Relaxed structures from a DFT study of interstitial H near the interface of Al2O3 on Si(001)

They can include metastable forms and reference structures, such as a clean host or a free molecule. Learned potentials proposed many of the starting structures, and made any amorphous part.

A periodic cell (Al54H5O93Si104, charge +1), relaxed in r2SCAN:
256
Lattice="10.8885 0 0 0 10.8885 0 0.0498 0.3116 31.9149" pbc="T T T"
O 1.432 4.245 0.035
O 4.027 7.11 0.098
Si 8.364 2.589 0.53
Si 0.226 5.304 0.512
Si 5.096 5.934 0.512
Si 5.999 10.435 0.479
Si 7.731 8.77 0.621
Si 10.69 0.455 0.657
Si 2.549 3.192 0.674
Si 3.034 8.269 0.705
Si 6.86 1.346 1.823
Si 1.375 6.969 1.791
Si 6.794 6.986 1.821
Si 1.426 1.554 1.943
Si 9.554 4.175 1.859
Si 9.486 9.714 1.856
Si 4.087 4.351 1.956
Si 4.307 9.688 1.991
Si 5.488 2.841 3.113
Si 8.194 5.602 3.137
Si 0.032 8.341 3.14
Si 2.835 0.164 3.222
Si 8.2 0.144 3.331
Si 10.888 2.865 3.299
Si 2.701 5.667 3.296
Si 5.538 8.277 3.361
Si 6.811 4.236 4.492
Si 9.541 6.999 4.515
Si 1.41 9.685 4.539
Si 4.148 1.547 4.586
Si 1.378 4.244 4.623
Si 9.569 1.51 4.663
Si 4.095 6.969 4.658
Si 6.875 9.654 4.693
Si 8.121 2.872 5.905
Si 5.478 5.57 5.935
Si 0.046 5.682 5.903
Si 0.058 0.127 5.96
Si 5.485 0.165 5.978
Si 2.773 2.889 5.962
Si 2.744 8.347 5.969
Si 8.239 8.296 6.001
Si 9.332 4.475 7.099
Si 1.477 1.439 7.314
Si 4.139 4.229 7.32
Si 6.828 6.942 7.32
Si 1.402 6.981 7.344
Si 4.127 9.672 7.335
Si 9.608 9.663 7.338
Si 6.84 1.52 7.357
H 10.238 3.446 7.9
Si 2.793 0.104 8.727
Si 8.235 0.136 8.68
Si 5.474 2.881 8.7
Si 2.792 5.597 8.669
Si 8.164 5.633 8.744
Si 0.06 8.33 8.714
Si 5.484 8.307 8.688
Si 0.262 2.635 8.921
Si 4.135 1.501 10.048
Si 6.872 9.661 10.044
Si 6.848 4.206 10.076
Si 1.46 4.262 10.085
Si 4.146 6.933 10.073
Si 9.584 6.986 10.059
Si 1.409 9.658 10.107
Si 9.55 1.437 10.152
Si 5.532 0.167 11.378
Si 2.774 2.83 11.421
Si 0.04 5.61 11.393
Si 2.773 8.277 11.436
Si 8.217 8.312 11.448
Si 8.183 2.852 11.465
Si 5.546 5.601 11.451
Si 0.049 10.985 11.518
Si 4.184 4.17 12.719
Si 9.547 4.281 12.731
Si 4.19 9.677 12.685
Si 1.411 1.508 12.831
Si 1.39 6.922 12.801
Si 6.837 1.467 12.856
Si 6.91 6.957 12.866
Si 9.522 9.653 12.883
Si 2.829 5.505 14.025
Si 10.85 2.929 14.077
Si 5.535 8.413 14.115
Si 2.862 10.977 14.078
Si 5.459 2.846 14.189
Si 8.275 5.563 14.245
Si 10.884 8.255 14.192
Si 8.156 11.021 14.297
Si 4.153 6.965 15.27
Si 1.45 4.177 15.382
Si 1.438 9.666 15.384
Si 9.502 1.647 15.537
Si 4.104 1.458 15.576
Si 6.832 4.185 15.553
Si 9.6 6.926 15.706
Si 6.767 9.671 15.737
Si 0.457 0.591 16.435
Si 2.163 2.268 16.59
Si 2.676 8.131 16.629
Si 5.685 5.892 16.658
Si 0.523 5.793 16.774
Si 7.974 8.087 17.044
Si 5.594 0.422 17.116
Si 7.958 2.719 17.06
O 1.577 7.008 17.165
O 6.855 6.888 17.294
O 6.968 1.375 17.518
H 4.884 5.347 17.77
O 3.612 8.715 17.794
H 0.132 0.294 17.855
O 2.215 2.344 18.247
O 0.435 5.023 18.211
O 8.526 8.747 18.402
O 8.296 3.35 18.48
O 5.191 0.368 18.744
Al 1.627 0.846 19.305
Al 1.075 3.623 19.262
O 1.52 10.023 19.267
Al 7.031 0.882 19.428
Al 3.757 8.263 19.457
O 8.792 0.61 19.604
O 2.519 4.669 19.585
O 5.461 7.624 19.581
O 0.351 2.047 19.678
O 5.44 4.702 19.819
Al 1.184 6.046 19.763
O 7.941 5.619 19.858
Al 8.661 9.635 19.941
Al 6.278 6.162 20.026
O 2.271 7.472 19.997
O 10.713 7.206 20.091
Al 7.641 3.783 20.156
O 6.592 2.298 20.319
O 6.918 10.159 20.32
Al 0.879 8.781 20.353
Al 4.445 11.083 20.438
O 2.902 1.041 20.525
Al 9.841 1.602 20.632
Al 3.925 4.428 20.57
O 0.3 4.677 20.583
Al 9.143 6.634 20.706
O 4.301 9.386 20.714
O 10.194 9.633 20.798
Al 6.046 8.697 20.983
O 8.104 8.112 21.088
O 9.085 3.135 21.163
O 4.151 3.035 21.623
O 6.12 6.639 21.773
O 5.245 0.73 21.932
O 10.633 0.933 22.041
O 3.427 5.5 21.995
Al 2.829 1.913 22.067
Al 5.865 2.502 22.07
O 6.945 4.064 22.05
O 1.402 9.214 22.106
Al 10.458 4.438 22.153
O 9.103 5.692 22.234
O 1.543 3.122 22.378
Al 10.664 10.037 22.514
Al 4.67 6.472 22.746
O 6.243 9.139 22.746
O 7.384 1.674 22.909
Al 8.228 8.45 22.892
Al 6.691 10.933 22.916
Al 8.344 3.122 22.975
Al 2.194 4.652 22.974
O 0.74 5.611 23.055
Al 7.243 5.58 23.098
O 10.018 8.309 23.174
O 8.378 10.224 23.25
O 2.193 0.896 23.335
O 4.003 7.968 23.262
O 10.088 3.171 23.449
Al 2.449 8.774 23.407
Al 0.442 1.806 23.515
Al 0.036 6.998 23.946
O 5.306 2.736 23.962
O 5.509 5.574 23.976
O 7.677 7.151 23.957
O 10.775 10.822 24.243
O 7.968 4.352 24.308
Al 5.002 9.181 24.278
O 3.01 4.142 24.43
O 5.759 10.83 24.506
O 1.486 7.847 24.573
Al 4.774 4.212 24.704
O 3.225 9.764 24.721
Al 9.159 10.488 24.837
Al 2.17 0.446 25.087
Al 5.096 1.427 25.085
O 1.056 2.06 25.299
O 10.27 6.168 25.355
Al 8.887 5.073 25.588
Al 7.419 7.685 25.643
O 5.731 8.292 25.645
O 3.468 1.58 25.694
O 8.576 9.051 25.7
Al 2.334 3.161 25.846
O 8.584 0.615 26.187
Al 2.022 8.448 26.194
O 7.736 6.105 26.443
O 1.458 10.228 26.432
O 4.518 4.354 26.481
O 5.896 2.024 26.557
O 1.865 4.911 26.57
O 9.888 4.237 26.808
O 3.49 7.445 26.751
Al 0.295 5.759 26.911
Al 3.415 5.713 27.052
Al 7.374 1.377 27.169
O 0.82 7.532 27.183
Al 5.203 8.119 27.412
Al 8.248 9.76 27.362
O 2.757 2.894 27.72
Al 4.746 2.871 27.669
O 7.265 8.3 27.681
Al 0.423 10.875 27.725
Al 9.685 2.989 27.982
O 9.958 9.734 27.962
O 7.976 2.658 28.167
Al 7.628 6.6 28.166
O 7.069 10.897 28.214
O 10.634 1.535 28.321
O 5.671 6.552 28.259
O 4.692 9.431 28.376
O 9.45 6.901 28.528
Al 10.662 8.141 28.483
O 0.524 5.242 28.683
O 4.448 1.361 28.77
Al 1.92 4.207 28.824
O 3.333 5.288 28.835
Al 2.719 1.55 28.937
O 1.808 10.952 28.926
O 5.615 3.782 28.951
Al 5.467 10.761 29.104
O 7.97 5.236 29.292
Al 5.015 5.405 29.402
Al 7.298 3.645 29.515
Al 9.821 5.42 29.606
O 9.91 3.522 29.677
O 1.662 2.712 29.875
O 0.577 8.581 29.898
Al 10.87 2.09 30.151
Al 1.408 9.954 30.362
O 5.704 10.922 30.831
O 0.395 0.447 31.016
O 5.526 5.565 31.027
O 7.528 3.17 31.146
O 10.277 6.027 31.166
H 8.201 8.703 31.153
H 3.422 2.872 31.523
O 2.614 9.648 31.513
O 9.784 2.002 31.881

A periodic cell (Al54H5O93Si104, charge +1), relaxed in r2SCAN:
256
Lattice="10.8885 0 0 0 10.8885 0 0.0498 0.3116 31.9149" pbc="T T T"
O 1.453 4.236 0.031
O 4.021 7.08 0.097
Si 8.363 2.571 0.529
Si 0.237 5.285 0.507
Si 5.098 5.912 0.513
Si 6.002 10.418 0.475
Si 7.732 8.752 0.622
Si 10.687 0.433 0.659
Si 2.56 3.173 0.674
Si 3.032 8.245 0.696
Si 6.862 1.326 1.821
Si 1.372 6.955 1.79
Si 6.795 6.966 1.823
Si 1.422 1.541 1.941
Si 9.567 4.154 1.85
Si 9.487 9.688 1.866
Si 4.099 4.329 1.962
Si 4.309 9.663 1.979
Si 5.51 2.827 3.123
Si 8.218 5.588 3.124
Si 2.828 0.13 3.201
Si 0.026 8.305 3.158
Si 8.198 0.126 3.331
Si 10.887 2.847 3.306
Si 2.7 5.65 3.285
Si 5.535 8.26 3.36
Si 6.888 4.195 4.489
Si 9.55 6.951 4.549
Si 1.41 9.66 4.538
Si 4.157 1.502 4.556
Si 1.37 4.252 4.621
Si 9.561 1.488 4.666
Si 4.089 6.947 4.654
Si 6.874 9.633 4.692
Si 2.725 2.812 5.902
Si 5.553 5.575 5.87
Si 0.061 0.114 5.951
Si 5.481 0.145 5.976
Si 8.191 2.878 5.964
Si 10.89 5.6 5.966
Si 2.747 8.333 5.976
Si 8.236 8.277 6.003
Si 4.341 3.998 7.083
Si 1.393 1.481 7.335
Si 6.854 1.498 7.338
Si 9.539 4.24 7.333
Si 6.842 6.917 7.337
Si 1.321 7.024 7.323
Si 4.099 9.685 7.338
Si 9.579 9.678 7.333
H 3.477 5.062 7.875
Si 2.738 0.131 8.71
Si 8.221 0.141 8.693
Si 5.506 2.838 8.727
Si 10.893 2.852 8.674
Si 8.199 5.587 8.714
Si 5.471 8.311 8.675
Si 10.893 8.358 8.729
Si 2.542 5.812 8.914
Si 4.091 1.501 10.043
Si 6.849 9.666 10.044
Si 9.549 1.506 10.094
Si 1.334 4.192 10.083
Si 6.838 4.242 10.076
Si 4.146 7 10.131
Si 9.539 6.985 10.061
Si 1.372 9.686 10.106
Si 5.503 0.178 11.373
Si 2.734 2.843 11.408
Si 10.889 5.624 11.403
Si 10.894 0.145 11.488
Si 8.154 2.857 11.451
Si 5.519 5.606 11.466
Si 2.729 8.325 11.466
Si 8.187 8.322 11.451
Si 4.142 4.176 12.714
Si 9.505 4.288 12.735
Si 4.168 9.705 12.702
Si 1.381 1.519 12.825
Si 6.81 1.481 12.849
Si 1.358 6.933 12.807
Si 6.885 6.969 12.873
Si 9.5 9.681 12.865
Si 2.8 5.517 14.026
Si 10.822 2.942 14.074
Si 5.508 8.424 14.12
Si 2.831 10.999 14.085
Si 5.428 2.857 14.183
Si 10.853 8.276 14.188
Si 8.129 0.144 14.29
Si 8.244 5.571 14.253
Si 4.124 6.976 15.271
Si 1.421 4.188 15.382
Si 1.41 9.679 15.387
Si 9.474 1.658 15.532
Si 4.079 1.474 15.58
Si 6.797 4.192 15.556
Si 9.575 6.939 15.704
Si 6.745 9.682 15.736
Si 0.428 0.604 16.436
Si 2.137 2.28 16.592
Si 2.651 8.142 16.631
Si 5.655 5.904 16.66
Si 0.499 5.804 16.775
Si 7.951 8.096 17.044
Si 5.572 0.429 17.116
Si 7.932 2.725 17.058
O 1.55 7.021 17.166
O 6.829 6.897 17.291
O 6.947 1.38 17.518
H 4.853 5.366 17.775
O 3.592 8.719 17.795
H 0.103 0.304 17.856
O 2.194 2.35 18.248
O 0.417 5.03 18.212
O 8.504 8.751 18.402
O 8.277 3.354 18.477
O 5.173 0.369 18.745
Al 1.609 0.85 19.305
Al 1.056 3.627 19.264
O 1.499 10.027 19.265
Al 7.014 0.882 19.428
Al 3.742 8.264 19.457
O 8.775 0.61 19.604
O 2.501 4.671 19.587
O 5.444 7.623 19.582
O 0.334 2.049 19.68
O 5.422 4.702 19.817
Al 1.167 6.049 19.764
O 7.925 5.62 19.859
Al 8.643 9.635 19.943
Al 6.261 6.161 20.027
O 2.255 7.474 19.996
O 10.696 7.208 20.091
Al 7.626 3.783 20.157
O 6.576 2.298 20.319
O 6.901 10.16 20.322
Al 0.862 8.783 20.352
Al 4.428 11.083 20.439
O 2.885 1.041 20.525
Al 9.824 1.601 20.634
Al 3.908 4.427 20.57
O 0.281 4.68 20.583
Al 9.127 6.633 20.707
O 4.284 9.386 20.715
O 10.177 9.633 20.799
Al 6.03 8.697 20.984
O 8.088 8.111 21.089
O 9.069 3.134 21.164
O 4.136 3.035 21.623
O 6.105 6.636 21.774
O 5.229 0.728 21.933
O 10.618 0.932 22.043
O 3.411 5.499 21.996
Al 2.814 1.913 22.068
Al 5.85 2.5 22.07
O 6.929 4.062 22.051
O 1.387 9.214 22.105
Al 10.443 4.436 22.154
O 9.088 5.69 22.235
O 1.526 3.121 22.377
Al 10.65 10.035 22.515
Al 4.655 6.469 22.748
O 6.229 9.137 22.747
O 7.37 1.671 22.907
Al 8.214 8.448 22.893
Al 6.677 10.93 22.916
Al 8.329 3.119 22.975
Al 2.18 4.65 22.975
O 0.726 5.609 23.056
Al 7.229 5.577 23.099
O 10.004 8.306 23.175
O 2.179 0.895 23.336
O 3.989 7.965 23.263
O 8.364 10.221 23.251
Al 2.436 8.772 23.406
Al 0.428 1.804 23.516
O 10.073 3.169 23.45
Al 10.911 6.995 23.947
O 5.294 2.731 23.962
O 5.494 5.571 23.977
O 7.663 7.148 23.958
O 10.762 10.819 24.244
O 7.953 4.348 24.309
Al 4.99 9.178 24.279
O 2.998 4.135 24.427
O 5.748 10.826 24.508
O 1.473 7.844 24.572
Al 4.761 4.207 24.704
O 3.213 9.761 24.72
Al 9.147 10.484 24.838
Al 2.157 0.442 25.087
Al 5.084 1.423 25.086
O 1.044 2.056 25.3
O 10.258 6.16 25.356
Al 8.875 5.064 25.589
Al 7.407 7.679 25.645
O 5.719 8.288 25.646
O 3.456 1.576 25.697
O 8.564 9.046 25.701
Al 2.322 3.158 25.846
O 8.575 0.61 26.189
Al 2.01 8.44 26.194
O 7.726 6.098 26.444
O 1.445 10.22 26.431
O 4.504 4.346 26.482
O 5.886 2.019 26.558
O 1.854 4.906 26.562
O 9.877 4.228 26.809
O 3.478 7.437 26.752
Al 0.285 5.749 26.911
Al 3.401 5.705 27.054
Al 7.364 1.37 27.169
O 0.809 7.522 27.182
Al 5.192 8.11 27.413
Al 8.238 9.752 27.363
O 2.744 2.888 27.724
Al 4.734 2.863 27.668
O 7.257 8.291 27.682
Al 0.413 10.865 27.726
Al 9.677 2.979 27.984
O 9.947 9.724 27.963
O 7.968 2.648 28.171
Al 7.62 6.59 28.168
O 7.058 10.888 28.211
O 10.625 1.523 28.324
O 5.662 6.543 28.262
O 4.68 9.422 28.378
O 9.441 6.889 28.53
Al 10.652 8.131 28.483
O 0.517 5.228 28.681
O 4.438 1.352 28.769
Al 1.912 4.195 28.838
O 3.323 5.279 28.838
Al 2.709 1.539 28.936
O 1.8 10.939 28.924
O 5.606 3.772 28.95
Al 5.458 10.752 29.103
O 7.963 5.224 29.293
Al 5.006 5.395 29.403
Al 7.288 3.635 29.518
Al 9.815 5.408 29.607
O 9.905 3.51 29.68
O 1.654 2.696 29.882
O 0.569 8.568 29.897
Al 10.862 2.073 30.154
Al 1.406 9.938 30.359
O 5.703 10.91 30.828
O 0.395 0.428 31.019
O 5.527 5.545 31.026
O 7.524 3.156 31.147
O 10.286 6.01 31.164
H 8.203 8.677 31.157
H 3.432 2.854 31.522
O 2.619 9.624 31.501
O 9.777 1.977 31.878

A periodic cell (Al54H5O93Si104, charge +1), relaxed in r2SCAN:
256
Lattice="10.8885 0 0 0 10.8885 0 0.0498 0.3116 31.9149" pbc="T T T"
O 1.447 4.227 0.037
O 4.034 7.092 0.098
Si 8.373 2.575 0.53
Si 0.236 5.282 0.511
Si 5.104 5.918 0.516
Si 6.008 10.421 0.476
Si 7.737 8.752 0.624
Si 10.696 0.436 0.658
Si 2.565 3.174 0.676
Si 3.04 8.253 0.699
Si 6.874 1.329 1.82
Si 1.384 6.946 1.782
Si 6.803 6.967 1.828
Si 1.432 1.54 1.94
Si 9.561 4.161 1.862
Si 9.493 9.691 1.862
Si 4.103 4.334 1.964
Si 4.317 9.671 1.984
Si 5.531 2.838 3.118
Si 0.026 8.288 3.136
Si 2.845 0.147 3.207
Si 8.204 5.584 3.151
Si 8.207 0.129 3.332
Si 0.008 2.849 3.299
Si 2.707 5.654 3.294
Si 5.543 8.263 3.361
Si 6.858 4.208 4.532
Si 1.431 9.628 4.498
Si 4.186 1.524 4.555
Si 1.37 4.244 4.621
Si 9.556 6.951 4.55
Si 9.569 1.502 4.663
Si 4.108 6.947 4.658
Si 6.885 9.636 4.693
Si 2.827 2.905 5.9
Si 5.493 5.556 5.938
Si 0.048 10.939 5.889
Si 5.496 0.153 5.975
Si 8.187 2.875 5.974
Si 0.027 5.617 5.966
Si 2.751 8.324 5.966
Si 8.244 8.279 6.006
Si 1.634 1.275 7.091
Si 6.84 1.518 7.35
Si 4.14 4.23 7.33
Si 9.493 4.306 7.32
Si 6.828 6.934 7.328
Si 1.394 6.971 7.335
Si 4.128 9.664 7.326
Si 9.602 9.658 7.346
H 0.587 2.136 7.917
Si 2.793 0.095 8.737
Si 8.221 0.145 8.682
Si 5.478 2.884 8.7
Si 2.776 5.605 8.67
Si 8.166 5.622 8.731
Si 0.049 8.318 8.713
Si 5.479 8.304 8.689
Si 10.689 3.089 8.922
Si 4.12 1.524 10.043
Si 6.856 9.67 10.045
Si 6.827 4.235 10.081
Si 1.43 4.285 10.085
Si 4.124 6.947 10.075
Si 9.552 6.992 10.062
Si 1.372 9.671 10.101
Si 9.497 1.483 10.155
Si 5.508 0.179 11.374
Si 2.736 2.84 11.406
Si 0.019 5.639 11.405
Si 2.747 8.297 11.433
Si 0.022 0.14 11.498
Si 8.128 2.87 11.488
Si 5.516 5.617 11.455
Si 8.197 8.326 11.451
Si 4.147 4.18 12.709
Si 9.524 4.294 12.733
Si 4.169 9.688 12.684
Si 1.39 1.521 12.83
Si 1.369 6.947 12.81
Si 6.796 1.478 12.87
Si 6.89 6.968 12.867
Si 9.503 9.682 12.87
Si 2.804 5.518 14.025
Si 10.828 2.941 14.076
Si 5.515 8.423 14.114
Si 2.841 10.989 14.076
Si 5.421 2.863 14.192
Si 8.253 5.574 14.249
Si 10.859 8.281 14.191
Si 8.132 0.145 14.297
Si 4.133 6.976 15.268
Si 1.427 4.189 15.383
Si 1.418 9.681 15.387
Si 9.479 1.66 15.535
Si 4.078 1.468 15.579
Si 6.805 4.194 15.554
Si 9.58 6.941 15.705
Si 6.747 9.68 15.736
Si 0.432 0.604 16.437
Si 2.138 2.278 16.592
Si 2.658 8.142 16.629
Si 5.662 5.904 16.66
Si 0.504 5.805 16.775
Si 7.954 8.096 17.045
Si 5.575 0.429 17.115
Si 7.935 2.728 17.058
O 1.557 7.02 17.163
O 6.835 6.896 17.295
O 6.949 1.382 17.517
H 4.858 5.365 17.772
O 3.597 8.72 17.794
H 0.107 0.302 17.857
O 2.199 2.351 18.248
O 0.422 5.032 18.212
O 8.508 8.753 18.402
O 8.279 3.356 18.478
O 5.177 0.37 18.744
Al 1.613 0.851 19.306
Al 1.061 3.628 19.263
O 1.504 10.028 19.265
Al 7.018 0.884 19.427
Al 3.745 8.266 19.456
O 8.779 0.612 19.604
O 2.507 4.673 19.586
O 5.448 7.625 19.582
O 0.338 2.051 19.68
O 5.428 4.703 19.817
Al 1.172 6.05 19.763
O 7.929 5.622 19.859
Al 8.647 9.637 19.943
Al 6.266 6.164 20.026
O 2.259 7.476 19.996
O 10.7 7.209 20.091
Al 7.628 3.785 20.157
O 6.579 2.299 20.319
O 6.905 10.162 20.323
Al 0.866 8.784 20.352
Al 4.433 11.085 20.439
O 2.89 1.043 20.525
Al 9.828 1.603 20.633
Al 3.913 4.429 20.57
O 0.287 4.681 20.583
Al 9.131 6.635 20.707
O 4.288 9.388 20.715
O 10.181 9.635 20.799
Al 6.034 8.699 20.984
O 8.092 8.114 21.089
O 9.072 3.137 21.163
O 4.141 3.037 21.623
O 6.109 6.638 21.774
O 5.232 0.73 21.934
O 10.622 0.934 22.043
O 3.416 5.5 21.995
Al 2.82 1.914 22.068
Al 5.854 2.502 22.07
O 6.933 4.064 22.051
O 1.391 9.215 22.105
Al 10.447 4.439 22.153
O 9.092 5.693 22.234
O 1.532 3.122 22.377
Al 10.654 10.037 22.515
Al 4.66 6.471 22.747
O 6.232 9.139 22.747
O 7.374 1.672 22.907
Al 8.218 8.45 22.893
Al 6.68 10.932 22.916
Al 8.333 3.121 22.974
Al 2.184 4.651 22.975
O 0.73 5.611 23.056
Al 7.233 5.579 23.099
O 10.008 8.307 23.175
O 2.183 0.896 23.335
O 3.993 7.966 23.263
O 8.367 10.223 23.252
O 10.077 3.171 23.449
Al 2.44 8.773 23.406
Al 0.433 1.807 23.515
Al 10.915 6.997 23.947
O 5.298 2.733 23.963
O 5.499 5.573 23.977
O 7.667 7.15 23.958
O 10.767 10.82 24.244
O 7.958 4.35 24.309
Al 4.994 9.179 24.279
O 3.003 4.138 24.428
O 5.752 10.828 24.508
O 1.477 7.845 24.572
Al 4.766 4.21 24.705
O 3.217 9.762 24.72
Al 9.151 10.485 24.839
Al 2.16 0.444 25.086
Al 5.088 1.424 25.086
O 1.048 2.058 25.299
O 10.263 6.162 25.356
Al 8.88 5.066 25.589
Al 7.411 7.681 25.646
O 5.723 8.29 25.647
O 3.459 1.577 25.696
O 8.569 9.048 25.702
Al 2.327 3.159 25.847
O 8.58 0.612 26.189
Al 2.015 8.442 26.194
O 7.73 6.099 26.444
O 1.449 10.222 26.431
O 4.51 4.349 26.483
O 5.89 2.02 26.558
O 1.859 4.907 26.564
O 9.881 4.229 26.809
O 3.483 7.439 26.753
Al 0.29 5.75 26.911
Al 3.407 5.707 27.055
Al 7.368 1.371 27.17
O 0.813 7.524 27.183
Al 5.196 8.113 27.415
Al 8.243 9.754 27.364
O 2.75 2.89 27.724
Al 4.74 2.866 27.67
O 7.261 8.293 27.682
Al 0.418 10.866 27.727
Al 9.681 2.98 27.983
O 9.952 9.726 27.965
O 7.972 2.649 28.171
Al 7.624 6.592 28.169
O 7.062 10.89 28.212
O 10.631 1.525 28.323
O 5.666 6.545 28.262
O 4.685 9.423 28.381
O 9.445 6.892 28.532
Al 10.657 8.133 28.485
O 0.521 5.231 28.682
O 4.443 1.354 28.77
Al 1.917 4.197 28.836
O 3.328 5.281 28.839
Al 2.715 1.541 28.935
O 1.806 10.941 28.924
O 5.611 3.774 28.952
Al 5.463 10.754 29.105
O 7.967 5.226 29.293
Al 5.011 5.397 29.405
Al 7.294 3.636 29.519
Al 9.819 5.409 29.607
O 9.91 3.512 29.679
O 1.66 2.699 29.881
O 0.577 8.568 29.898
Al 10.868 2.077 30.154
Al 1.412 9.939 30.359
O 5.71 10.914 30.83
O 0.399 0.43 31.017
O 5.53 5.548 31.029
O 7.533 3.159 31.148
O 10.286 6.007 31.167
H 8.211 8.681 31.159
H 3.435 2.855 31.523
O 2.623 9.63 31.504
O 9.79 1.985 31.88
